Relaxed surfaces of LiReO4 (I41cd)

Miller indices refer to the conventional cell with roughly a = 14.1 Å, c = 7.1 Å. A slab's termination, or an adsorbate's site, needn't be the most stable one. Unless it was free, the lattice is the bulk crystal's, which may come from another functional.

A (112) slab (32 Li, 128 O and 32 Re atoms), relaxed in r2SCAN with the first 90 atoms held:
192
Lattice="10.4858 0 0 0 19.8863 0 0 0 28.7705" pbc="T T F"
O 6.228 1.64 11.653
O 0.985 3.332 11.653
Li 7.776 0.225 11.896
Li 2.533 4.747 11.896
O 3.695 0.169 12.039
O 8.937 4.803 12.039
Re 8.276 9.853 12.017
O 8.94 11.444 11.978
O 3.698 13.414 11.978
Re 3.034 15.005 12.017
O 9.162 1.735 12.052
O 3.919 3.237 12.052
O 4.105 6.003 12.507
O 3.612 10.505 12.533
O 8.855 14.353 12.533
O 9.348 18.855 12.507
O 9.489 8.763 12.555
O 4.246 16.095 12.555
Re 5.178 7.323 12.735
Li 5.036 12.05 12.734
Li 10.279 12.808 12.734
Re 10.421 17.535 12.735
Re 0.106 2.352 12.792
Re 5.349 2.62 12.792
Li 0.22 7.079 12.877
Li 5.463 17.779 12.877
O 6.766 6.706 13.005
O 1.523 18.152 13.005
O 1.744 8.442 13.08
O 6.953 9.774 13.13
O 1.71 15.084 13.13
O 6.987 16.416 13.08
O 0.959 11.124 13.21
O 6.202 13.734 13.21
O 1.1 1.031 13.257
O 6.343 3.94 13.257
Re 2.251 10.033 13.51
Re 7.494 14.824 13.51
O 1.478 5.533 13.574
O 6.721 19.324 13.574
Li 7.966 5.196 13.715
Li 2.723 19.661 13.715
O 4.635 8.225 14.11
O 9.878 16.633 14.11
O 4.955 1.718 14.217
O 10.198 3.254 14.217
O 9.348 6.611 14.454
O 4.105 18.247 14.454
O 5.171 11.583 14.811
O 10.414 13.275 14.811
O 7.883 1.501 15.135
O 2.64 3.471 15.135
Li 6.719 10.168 15.053
Li 1.476 14.69 15.053
Re 1.976 5.062 15.174
O 2.637 10.112 15.196
O 8.105 11.678 15.209
O 2.862 13.18 15.209
O 7.88 14.746 15.196
Re 7.219 19.796 15.174
O 2.555 0.562 15.69
O 7.798 4.41 15.69
O 3.189 6.152 15.712
O 8.29 8.912 15.664
O 3.048 15.946 15.664
O 8.432 18.706 15.712
Li 3.979 2.107 15.891
Li 9.222 2.864 15.891
Re 9.364 7.591 15.892
Re 9.535 12.295 15.949
Re 4.292 12.563 15.949
Re 4.121 17.267 15.892
Li 4.406 7.836 16.034
Li 9.649 17.022 16.034
O 5.93 6.473 16.237
O 0.466 8.209 16.163
O 5.708 16.649 16.163
O 0.687 18.385 16.237
O 0.653 5.14 16.287
O 5.896 19.717 16.287
O 10.388 1.18 16.367
O 5.145 3.791 16.367
O 0.043 10.974 16.414
O 5.286 13.884 16.414
Re 1.194 0.09 16.667
Re 6.437 4.881 16.667
O 5.664 9.381 16.731
O 0.421 15.477 16.731
Li 1.666 9.718 16.872
Li 6.909 15.14 16.872
O 3.729 5.342 7.32
O 8.972 19.516 7.32
O 0.921 6.79 8.204
O 6.164 18.068 8.204
O 7.485 11.375 8.572
O 2.242 13.483 8.572
O 0.012 11.754 8.66
O 5.254 13.104 8.66
Re 4.19 4.982 8.915
Li 9.139 10.32 8.876
Li 3.896 14.538 8.876
Re 9.432 19.876 8.915
O 10.149 1.562 8.954
O 4.906 3.409 8.954
O 4.867 0.611 9.477
O 10.11 4.361 9.477
O 5.333 6.171 9.472
O 10.45 9.068 9.499
Re 1.376 12.343 9.538
Re 6.619 12.515 9.538
O 5.207 15.79 9.499
O 0.09 18.687 9.472
Li 6.201 2.094 9.637
Li 0.958 2.877 9.637
Re 1.001 7.68 9.646
Re 6.244 17.178 9.646
O 8.165 6.399 9.807
O 2.923 18.459 9.807
O 8.015 0.001 9.934
O 2.229 1.307 9.941
O 7.472 3.665 9.941
O 2.772 4.971 9.934
Li 6.625 7.555 9.901
O 2.629 8.218 9.925
O 7.872 16.64 9.925
Li 1.382 17.303 9.901
O 2.44 11.053 9.955
O 7.683 13.805 9.955
Re 3.444 0.148 10.317
Re 8.687 4.824 10.317
O 7.761 9.333 10.439
O 2.518 15.525 10.439
Li 3.694 9.633 10.661
Li 8.937 15.225 10.661
O 0.465 6.708 10.987
O 6.048 11.726 10.974
O 0.805 13.132 10.974
O 5.708 18.15 10.987
O 5.174 8.32 11.305
O 10.417 16.538 11.305
O 8.836 6.724 17.303
O 3.593 18.134 17.303
O 3.898 11.657 17.363
O 9.141 13.201 17.363
O 2.944 8.262 17.649
O 8.187 16.596 17.649
Li 5.915 0.414 18.133
Li 0.673 4.558 18.133
O 4.233 1.445 18.154
O 9.475 3.526 18.154
O 1.539 0.155 18.367
O 6.782 4.817 18.367
Re 6.107 9.767 18.377
O 6.96 11.27 18.399
O 1.717 13.588 18.399
Re 0.864 15.09 18.377
O 7.255 1.799 18.516
O 2.012 3.173 18.516
O 1.593 6.08 18.872
O 1.583 10.685 18.95
O 6.826 14.173 18.95
O 6.836 18.778 18.872
Li 8.725 7.575 19.031
O 7.121 8.505 18.994
Li 2.948 12.11 18.989
Li 8.191 12.748 18.989
O 1.878 16.353 18.994
Li 3.482 17.283 19.031
Re 2.841 7.263 19.076
Re 8.084 17.595 19.076
Re 3.317 2.366 19.322
Re 8.56 2.605 19.322
O 4.366 6.468 19.345
O 9.609 18.39 19.345
O 4.735 9.845 19.389
O 9.978 15.013 19.389
O 10.049 8.77 19.548
O 4.807 16.088 19.548
Li 5.521 5.03 19.815
O 9.507 11.543 19.78
O 4.264 13.315 19.78
Li 0.278 19.827 19.815
O 9.616 1.43 20.022
O 4.373 3.542 20.022
Re 0.225 10.322 19.988
Re 5.467 14.535 19.988
O 2.424 8.207 20.427
O 7.667 16.651 20.427
O 2.734 1.369 20.58
O 7.977 3.602 20.58
O 0.695 10.35 21.618
O 5.937 14.508 21.618

A (101) slab (16 Li, 64 O and 16 Re atoms), relaxed in r2SCAN with the first 57 atoms held:
96
Lattice="10.4858 0 0 1.0571 10.4323 0 0 0 29.7257" pbc="T T F"
O 4.955 1.216 11.571
O 6.766 6.337 11.926
Li 10.706 6.731 11.917
Re 5.178 7.007 11.855
Re 8.276 9.636 11.937
O 10.198 2.68 12.036
Li 7.966 4.684 12.146
O 1.478 5.047 12.114
O 9.489 8.434 12.119
O 7.883 0.732 12.381
O 1.744 7.969 12.523
O 3.612 10.101 12.626
O 2.64 2.609 12.977
O 6.953 9.224 12.974
Li 3.979 1.081 13.285
O 9.348 5.808 13.278
O 4.635 7.451 13.438
Re 2.251 9.356 13.415
O 10.388 0.053 13.458
Li 9.222 1.802 13.514
Re 1.976 4.114 13.496
O 7.798 3.336 13.79
O 5.145 2.542 14.248
O 3.189 4.99 14.338
O 0.653 3.852 14.581
Re 6.437 3.49 14.864
O 5.93 5.137 14.936
Re 9.364 6.307 14.946
Li 6.719 9.017 14.926
O 2.637 8.92 15.045
O 4.114 0.007 15.123
O 8.29 7.635 15.128
Li 4.406 6.498 15.155
O 10.951 6.814 15.39
O 8.105 10.409 15.532
O 9.356 1.62 15.635
O 1.805 1.408 15.986
O 8.821 5.032 15.983
Li 0.419 2.895 16.294
O 5.664 7.759 16.287
Re 8.478 0.341 16.424
O 6.823 2.905 16.448
Re 3.235 0.596 16.505
Li 1.666 8.038 16.524
O 10.529 9.374 16.467
O 3.048 6.466 16.799
O 4.229 1.714 17.347
O 1.99 3.907 17.257
O 3.898 9.738 17.59
O 4.651 4.426 17.945
Li 8.591 4.82 17.935
Re 3.064 5.097 17.874
Re 6.162 7.725 17.955
O 8.084 0.769 18.054
O 9.85 3.137 18.132
O 7.375 6.523 18.137
Li 5.852 2.773 18.164
O 1.134 7.483 7.352
Re 0.97 8.127 8.919
O 10.329 9.447 8.887
Li 7.913 0.433 9.063
O 6.277 1.738 9.137
O 9.279 1.872 9.493
O 2.52 8.681 9.465
O 1.042 3.583 9.732
O 4.052 3.303 9.914
O 10.905 6.867 9.988
O 7.83 9.685 10.273
Re 10.686 2.246 10.419
Li 2.647 4.683 10.37
O 1.258 0.888 10.456
Re 5.457 2.463 10.466
Li 3.665 9.783 10.558
O 5.1 8.38 10.818
O 6.537 3.564 11.247
O 4.104 5.81 11.226
O 6.824 9.261 18.415
O 10.054 6.156 18.684
O 1.513 8.246 18.747
O 4.843 7.307 18.966
O 0.53 0.778 19.227
Li 2.881 9.692 19.239
Li 8.158 10.29 19.427
O 2.511 5.498 19.462
Re 10.203 2.257 19.605
Re 10.637 7.522 19.579
O 9.386 8.707 19.74
O 5.773 1.514 19.786
O 3.233 0.287 20.29
O 8.776 1.959 20.493
O 0.739 3.236 20.596
Re 4.382 1.448 20.854
O 3.655 3.023 20.947
Li 2.243 4.314 20.93
O 11.104 7.023 21.144
O 4.907 0.972 22.398

A (112) slab (32 Li, 128 O and 32 Re atoms), relaxed in r2SCAN with the first 126 atoms held:
192
Lattice="10.4858 0 0 0 19.8863 0 0 0 31.048" pbc="T T F"
O 4.105 6.003 11.628
O 9.348 18.855 11.628
O 9.489 8.763 11.675
O 3.612 10.505 11.653
O 8.855 14.353 11.653
O 4.246 16.095 11.675
Re 0.106 2.352 11.913
Re 5.349 2.62 11.913
Re 5.178 7.323 11.855
Li 5.036 12.05 11.855
Li 10.279 12.808 11.855
Re 10.421 17.535 11.855
Li 0.22 7.079 11.998
Li 5.463 17.779 11.998
O 6.766 6.706 12.126
O 1.523 18.152 12.126
O 1.744 8.442 12.2
O 6.987 16.416 12.2
O 6.953 9.774 12.251
O 0.959 11.124 12.33
O 6.202 13.734 12.33
O 1.71 15.084 12.251
O 1.1 1.031 12.377
O 6.343 3.94 12.377
Re 2.251 10.033 12.631
Re 7.494 14.824 12.631
O 1.478 5.533 12.695
O 6.721 19.324 12.695
Li 7.966 5.196 12.836
Li 2.723 19.661 12.836
O 4.635 8.225 13.23
O 9.878 16.633 13.23
O 4.955 1.718 13.337
O 10.198 3.254 13.337
O 9.348 6.611 13.574
O 4.105 18.247 13.574
O 5.171 11.583 13.931
O 10.414 13.275 13.931
Li 6.719 10.168 14.174
Li 1.476 14.69 14.174
O 7.883 1.501 14.256
O 2.64 3.471 14.256
Re 1.976 5.062 14.294
O 2.637 10.112 14.317
O 8.105 11.678 14.33
O 2.862 13.18 14.33
O 7.88 14.746 14.317
Re 7.219 19.796 14.294
O 2.555 0.562 14.811
O 7.798 4.41 14.811
O 3.189 6.152 14.832
O 8.29 8.912 14.785
O 3.048 15.946 14.785
O 8.432 18.706 14.832
Li 3.979 2.107 15.012
Li 9.222 2.864 15.012
Re 9.364 7.591 15.012
Re 4.121 17.267 15.012
Re 9.535 12.295 15.07
Re 4.292 12.563 15.07
Li 4.406 7.836 15.155
Li 9.649 17.022 15.155
O 0.466 8.209 15.283
O 5.708 16.649 15.283
O 0.653 5.14 15.408
O 5.93 6.473 15.357
O 0.687 18.385 15.357
O 5.896 19.717 15.408
O 10.388 1.18 15.487
O 5.145 3.791 15.487
O 0.043 10.974 15.534
O 5.286 13.884 15.534
Re 1.194 0.09 15.788
Re 6.437 4.881 15.788
O 5.664 9.381 15.852
O 0.421 15.477 15.852
Li 1.666 9.718 15.993
Li 6.909 15.14 15.993
O 8.821 6.69 16.387
O 3.578 18.168 16.387
O 3.898 11.661 16.494
O 9.141 13.197 16.494
O 3.048 8.304 16.731
O 8.291 16.554 16.731
O 4.114 1.64 17.088
O 9.356 3.332 17.088
Li 5.662 0.225 17.331
Li 0.419 4.747 17.331
O 6.826 11.444 17.413
O 1.583 13.414 17.413
O 1.58 0.169 17.474
O 7.048 1.735 17.487
O 1.805 3.237 17.487
O 6.823 4.803 17.474
Re 6.162 9.853 17.452
Re 0.919 15.005 17.452
O 1.99 6.003 17.942
O 7.233 18.855 17.942
O 7.375 8.763 17.989
O 1.498 10.505 17.968
O 6.74 14.353 17.968
O 2.132 16.095 17.989
Re 8.478 2.352 18.227
Re 3.235 2.62 18.227
Re 3.064 7.323 18.17
Li 2.922 12.05 18.169
Li 8.165 12.808 18.169
Re 8.307 17.535 18.17
Li 8.591 7.079 18.312
Li 3.349 17.779 18.312
O 4.651 6.706 18.44
O 9.894 18.152 18.44
O 10.116 8.442 18.514
O 4.873 16.416 18.514
O 4.838 9.774 18.565
O 9.33 11.124 18.644
O 4.088 13.734 18.644
O 10.081 15.084 18.565
O 9.472 1.031 18.692
O 4.229 3.94 18.692
Re 0.137 10.033 18.945
Re 5.379 14.824 18.945
O 9.85 5.533 19.009
O 4.607 19.324 19.009
Li 5.852 5.196 19.15
Li 0.609 19.661 19.15
O 1.192 6.41 7.431
O 6.435 18.448 7.431
O 7.366 11.456 7.633
O 2.123 13.402 7.633
O 10.432 11.592 7.898
O 5.189 13.266 7.898
Li 9.007 10.181 8.004
Li 3.764 14.677 8.004
O 10.323 8.699 8.331
O 5.081 16.159 8.331
Re 1.002 7.48 8.741
Re 1.33 12.279 8.674
Re 6.573 12.579 8.674
Re 6.245 17.378 8.741
O 2.531 8.213 9.095
O 2.45 11.035 9.092
O 7.693 13.823 9.092
O 7.774 16.645 9.095
O 7.866 9.489 9.541
O 2.623 15.369 9.541
Li 3.697 9.614 9.76
Li 8.94 15.244 9.76
O 0.492 6.566 10.138
O 6.048 11.754 10.107
O 0.805 13.104 10.107
O 5.734 18.292 10.138
O 5.107 8.314 10.449
O 10.35 16.544 10.449
O 6.219 1.583 10.848
O 0.976 3.388 10.848
Li 7.792 0.246 11.108
Li 2.549 4.725 11.108
O 9.142 1.78 11.167
O 3.899 3.192 11.167
Re 8.297 9.888 11.16
O 8.957 11.484 11.19
O 3.714 13.374 11.19
Re 3.054 14.969 11.16
O 2.826 1.707 19.638
O 8.069 3.265 19.638
O 2.513 8.181 19.569
O 7.756 16.677 19.569
O 0.537 10.103 20.608
O 5.78 14.755 20.608
O 5.746 1.406 20.741
O 0.503 3.566 20.741
Re 10.204 5.109 20.671
Re 4.961 19.749 20.671
O 0.523 0.518 21.075
O 5.766 4.454 21.075
Li 1.84 2.154 21.23
Li 7.083 2.817 21.23
O 0.766 6.314 21.328
Li 2.243 7.48 21.31
Li 7.486 17.378 21.31
O 6.009 18.544 21.328
O 8.78 5.112 21.612
O 3.537 19.746 21.612
O 3.665 6.262 21.738
O 8.908 18.596 21.738
O 8.459 1.513 21.921
O 3.216 3.459 21.921
Re 9.619 0.247 22.116
Re 4.376 4.725 22.116
O 10.145 0.249 23.731
O 4.902 4.723 23.731

A (301) slab (24 Li, 96 O and 24 Re atoms), relaxed in r2SCAN with the first 94 atoms held:
144
Lattice="14.0936 0 0 7.0787 12.187 0 0 0 30.7273" pbc="T T F"
O 0.791 0.333 11.644
Re 14.204 1.908 11.706
O 15.499 3.069 11.763
Li 9.115 10.838 11.845
O 10.732 0.705 11.933
Re 5.434 5.12 11.861
O 10.019 8.944 12.071
O 3.752 4.952 12.234
O 6.165 9.021 12.203
Re 9.389 7.397 12.559
Li 14.447 10.837 12.626
O 6.093 0.33 12.701
Re 16.436 7.616 12.714
O 15.578 9.089 12.92
O 10.687 6.342 12.98
O 15.335 6.31 12.997
O 12.752 9.601 13.009
O 3.85 2.026 13.071
O 13.213 2.01 13.122
Li 11.442 4.433 13.064
O 7.732 2.646 13.154
Li 2.681 3.697 13.324
O 6.277 5.418 13.327
Re 6.425 9.966 13.622
O 19.498 11.345 13.561
O 8.079 10.503 13.679
Re 4.797 0.769 13.777
Li 11.59 1.08 13.762
O 17.734 7.568 13.849
O 8.288 7.563 13.885
O 10.407 2.813 13.988
O 15.616 11.629 14.119
O 10.885 11.586 14.151
Re 8.752 3.046 14.476
Li 14.267 5.692 14.542
O 15.08 3.745 14.617
Re 12.481 9.029 14.631
O 13.324 7.548 14.836
O 8.492 4.698 14.897
O 12.347 4.847 14.926
O 10.799 8.733 14.914
O 1.326 0.954 14.988
Li 7.22 6.31 14.98
O 6.015 9.058 15.039
O 3.812 3.999 15.07
O 5.478 1.349 15.243
Li 9.263 11.291 15.24
O 17.244 9.804 15.477
Re 16.563 11.379 15.539
O 10.78 0.353 15.596
Re 14.809 2.404 15.694
Li 18.489 8.122 15.678
O 8.343 2.01 15.802
O 13.092 10.176 15.765
O 5.3 6.228 15.904
O 15.539 6.305 16.036
O 13.126 2.236 16.067
Re 4.67 4.681 16.392
Re 11.717 4.899 16.547
Li 9.728 8.12 16.459
O 8.453 9.801 16.534
O 5.968 3.626 16.813
O 10.615 3.594 16.83
O 10.859 6.372 16.753
O 8.033 6.884 16.842
Li 6.723 1.716 16.897
O 20.303 11.496 16.904
O 15.573 11.481 16.955
O 10.092 12.117 16.987
Li 12.056 0.981 17.157
O 15.652 2.701 17.159
O 14.779 8.629 17.394
Re 15.799 7.249 17.455
O 17.454 7.786 17.512
Re 7.157 10.24 17.61
Li 13.95 10.55 17.595
O 3.569 4.846 17.718
O 13.015 4.852 17.682
O 5.688 0.097 17.821
O 6.166 8.87 17.984
O 10.897 8.912 17.952
Re 4.033 0.329 18.309
Li 9.548 2.975 18.375
O 10.361 1.028 18.45
Re 7.762 6.313 18.464
O 3.773 1.981 18.73
O 8.605 4.831 18.669
O 6.08 6.016 18.746
Li 2.501 3.593 18.813
O 17.779 10.424 18.821
O 13.187 1.282 18.903
O 15.389 6.342 18.871
Li 18.637 8.574 19.073
O 7.837 10.819 19.076
O 7.859 10.088 7.355
O 10.789 2.918 8.763
Re 7.161 10.287 8.894
O 20.332 11.759 8.926
Li 12.095 1.21 8.96
O 10.408 0.142 9.214
O 8.715 4.819 9.194
O 6.146 8.909 9.226
Li 7.491 6.327 9.722
Re 9.652 3.538 9.895
O 8.429 10.343 10.076
O 13.227 2.169 10.305
O 8.578 2.263 10.361
O 5.715 6.383 10.689
Li 18.959 8.469 10.683
Re 17.156 11.755 10.806
O 17.964 10.248 11.01
O 17.11 7.57 11.124
O 15.453 11.547 11.07
O 6.003 3.631 11.2
O 8.533 6.711 11.229
O 10.507 4.094 11.292
Li 7.062 1.88 11.516
O 12.553 7.13 19.337
Re 11.86 8.704 19.37
O 13.132 9.864 19.352
Li 13.665 5.486 19.496
Re 17.119 11.87 19.517
O 8.383 7.47 19.591
O 10.726 11.5 19.65
O 15.444 11.72 19.788
O 14.891 3.368 19.872
Re 14.133 1.843 20.236
O 10.298 3.348 20.182
O 1.272 0.706 20.632
Li 9.064 10.948 20.574
O 10.873 8.849 20.795
O 5.453 8.972 20.824
O 12.558 4.835 20.975
O 17.871 12.171 21.045
Li 9.356 7.741 21.244
Re 10.927 4.423 21.392
O 9.973 5.873 21.484
O 13.093 1.973 21.61
O 8.143 9.465 21.697
Re 6.445 9.52 22.133
Li 12.02 0.559 22.336
O 20.116 11.145 22.57
O 10.895 3.629 22.904
O 6.195 8.495 23.465

A (301) slab (40 Li, 160 O and 40 Re atoms), relaxed in r2SCAN with the first 96 atoms held:
240
Lattice="14.0936 0 0 7.0787 12.187 0 0 0 38.393" pbc="T T F"
O 17.244 9.804 15.477
Re 16.563 11.379 15.539
O 10.78 0.353 15.596
Re 14.809 2.404 15.694
Li 18.489 8.122 15.678
O 8.343 2.01 15.802
O 13.092 10.176 15.765
O 5.3 6.228 15.904
O 15.539 6.305 16.036
O 13.126 2.236 16.067
Re 4.67 4.681 16.392
Re 11.717 4.899 16.547
Li 9.728 8.12 16.459
O 8.453 9.801 16.534
O 5.968 3.626 16.813
O 10.615 3.594 16.83
O 10.859 6.372 16.753
O 8.033 6.884 16.842
Li 6.723 1.716 16.897
O 20.303 11.496 16.904
O 15.573 11.481 16.955
O 10.092 12.117 16.987
Li 12.056 0.981 17.157
O 15.652 2.701 17.159
O 14.779 8.629 17.394
Re 15.799 7.249 17.455
O 17.454 7.786 17.512
Re 7.157 10.24 17.61
Li 13.95 10.55 17.595
O 3.569 4.846 17.718
O 13.015 4.852 17.682
O 5.688 0.097 17.821
O 6.166 8.87 17.984
O 10.897 8.912 17.952
Re 4.033 0.329 18.309
Li 9.548 2.975 18.375
O 10.361 1.028 18.45
Re 7.762 6.313 18.464
O 3.773 1.981 18.73
O 8.605 4.831 18.669
O 6.08 6.016 18.746
O 7.628 2.131 18.759
Li 2.501 3.593 18.813
O 17.779 10.424 18.821
O 13.187 1.282 18.903
O 15.389 6.342 18.871
Li 18.637 8.574 19.073
O 7.837 10.819 19.076
O 12.525 7.088 19.31
Re 11.844 8.663 19.371
O 13.14 9.824 19.429
Li 13.77 5.406 19.511
Re 17.168 11.875 19.526
O 8.373 7.459 19.598
O 10.702 11.48 19.634
O 14.675 3.511 19.737
O 10.82 3.588 19.868
O 15.486 11.706 19.9
Re 14.044 1.964 20.225
Li 5.009 5.404 20.292
Re 6.998 2.183 20.38
O 17.827 7.085 20.367
O 1.249 0.909 20.646
O 6.14 3.656 20.585
O 5.896 0.877 20.663
O 3.314 4.168 20.675
O 15.584 8.78 20.737
Li 9.083 11.187 20.729
O 10.854 8.764 20.788
O 19.466 9.401 20.82
Li 14.415 10.451 20.99
O 18.011 12.172 20.992
O 10.06 5.912 21.227
Re 11.08 4.533 21.288
O 12.735 5.07 21.345
Re 16.531 7.523 21.443
Li 9.231 7.834 21.428
O 8.296 2.135 21.515
O 12.943 2.13 21.551
O 8.047 9.568 21.654
O 6.178 6.196 21.785
O 15.541 6.153 21.816
Re 6.393 9.8 22.142
Li 4.829 0.259 22.208
Re 3.043 3.596 22.297
O 12.72 10.499 22.283
O 3.886 2.115 22.502
Li 11.876 0.877 22.646
O 15.454 3.3 22.579
O 20.226 11.452 22.562
O 9.988 11.601 22.591
O 10.67 3.625 22.704
O 13.06 7.708 22.654
O 15.546 10.753 22.736
Li 13.918 5.858 22.906
O 17.212 8.103 22.909
O 7.892 9.668 7.509
O 20.333 11.738 8.466
O 10.977 2.862 8.816
Re 6.981 10.216 8.842
Li 12.166 1.133 8.892
O 8.908 4.774 9.162
O 5.766 9.029 9.211
O 10.499 0.147 9.393
Li 7.67 6.158 9.705
Re 9.825 3.512 9.917
O 8.025 10.378 10.217
O 13.383 1.842 10.277
O 8.733 2.262 10.4
O 5.907 5.952 10.467
Li 18.807 8.628 10.756
Re 17.096 11.834 10.97
O 15.367 11.691 11.124
O 8.637 6.76 11.202
O 17.222 7.527 11.186
O 5.959 3.257 11.257
O 10.649 4.115 11.313
O 17.817 10.299 11.256
Li 7.183 1.679 11.545
Re 14.334 1.877 11.719
O 15.334 3.275 11.748
Re 5.506 4.847 11.748
O 1.248 0.482 11.809
Li 8.963 10.795 11.873
O 10.633 0.759 12.136
O 3.816 4.896 12.083
O 9.932 9.044 12.1
O 6.045 8.924 12.252
O 5.948 0.418 12.563
Re 9.426 7.466 12.563
Li 14.444 10.755 12.625
Re 16.459 7.551 12.736
O 15.546 9.005 12.878
O 15.394 6.197 12.958
O 10.766 6.456 12.991
O 12.793 9.648 13.041
O 13.273 1.938 13.093
O 3.722 2.095 13.085
Li 11.338 4.549 13.139
O 7.828 2.638 13.154
Li 2.574 3.854 13.2
O 6.357 5.296 13.177
Re 6.356 9.907 13.636
O 8.002 10.467 13.649
O 19.438 11.291 13.572
Re 4.707 0.833 13.711
Li 11.647 1.098 13.814
O 8.28 7.547 13.861
O 10.454 2.897 14.037
O 17.675 7.529 13.96
O 10.789 11.631 14.001
O 15.604 11.613 14.123
Re 8.787 3.066 14.508
O 15.067 3.747 14.618
Li 14.315 5.752 14.554
Re 12.488 9.034 14.623
O 13.327 7.542 14.82
O 8.473 4.712 14.916
O 12.344 4.856 14.921
Li 7.186 6.296 14.917
O 10.79 8.765 14.891
O 1.319 0.946 15.003
O 3.812 4.02 15.064
O 6.004 9.037 15.09
O 5.434 1.338 15.186
Li 9.248 11.273 15.19
O 7.797 4.363 23.179
Re 7.121 5.944 23.21
O 8.418 7.101 23.278
Re 12.427 9.153 23.345
Li 9.057 2.681 23.37
O 3.647 4.74 23.441
O 5.972 8.781 23.48
O 9.929 0.786 23.595
O 10.745 8.983 23.716
O 6.118 0.908 23.761
Li 14.319 2.639 24.069
O 13.076 4.363 24.109
Re 16.367 11.431 24.084
Re 9.395 11.674 24.225
O 1.415 0.934 24.416
Li 18.358 8.483 24.402
O 12.675 1.388 24.5
O 17.642 10.352 24.528
O 6.124 6.067 24.617
O 10.895 6.11 24.589
O 14.816 6.759 24.631
O 8.342 10.346 24.567
O 13.249 9.449 24.822
Li 9.696 7.758 24.883
O 5.357 3.208 25.142
Re 6.356 1.815 25.211
Re 11.789 4.77 25.205
O 8.012 2.354 25.327
O 10.709 11.677 25.348
Li 4.536 5.159 25.357
O 15.219 11.597 25.367
O 10.735 3.437 25.512
O 15.364 3.491 25.564
O 17.466 7.076 25.582
Re 15.775 7.185 25.992
Re 12.411 0.677 26.073
O 20.182 11.284 26.117
O 7.966 7.906 26.175
Li 7.433 9.86 26.228
Li 14.132 10.301 26.349
O 10.734 0.527 26.373
O 15.412 8.796 26.487
O 5.894 0.898 26.604
Li 9.172 3.318 26.662
O 8.329 5.129 26.694
O 12.499 5.207 26.708
O 10.948 8.011 26.663
O 3.552 4.417 26.926
O 2.871 1.713 27.019
Re 2.233 3.312 26.984
Li 4.156 0.195 27.197
O 13.133 1.685 27.282
O 15.395 6.096 27.275
Re 7.604 6.592 27.274
O 5.92 6.4 27.44
O 12.696 9.994 27.665
O 8.159 10.412 27.908
Re 11.882 8.505 28.025
Li 13.775 5.36 28.222
O 10.068 3.444 28.413
O 15.335 3.549 28.395
O 13.037 7.289 28.423
O 8.245 6.979 28.833
O 10.433 11.762 28.862
Li 13.956 2.281 28.953
Re 8.788 11.353 29.225
O 0.771 0.614 29.427
O 12.719 3.912 29.367
O 10.813 8.705 29.37
Re 11.01 4.037 29.736
Li 9.645 7.351 30.039
O 10.601 5.69 30.07
O 8.712 10.434 30.661
O 10.677 3.087 31.104
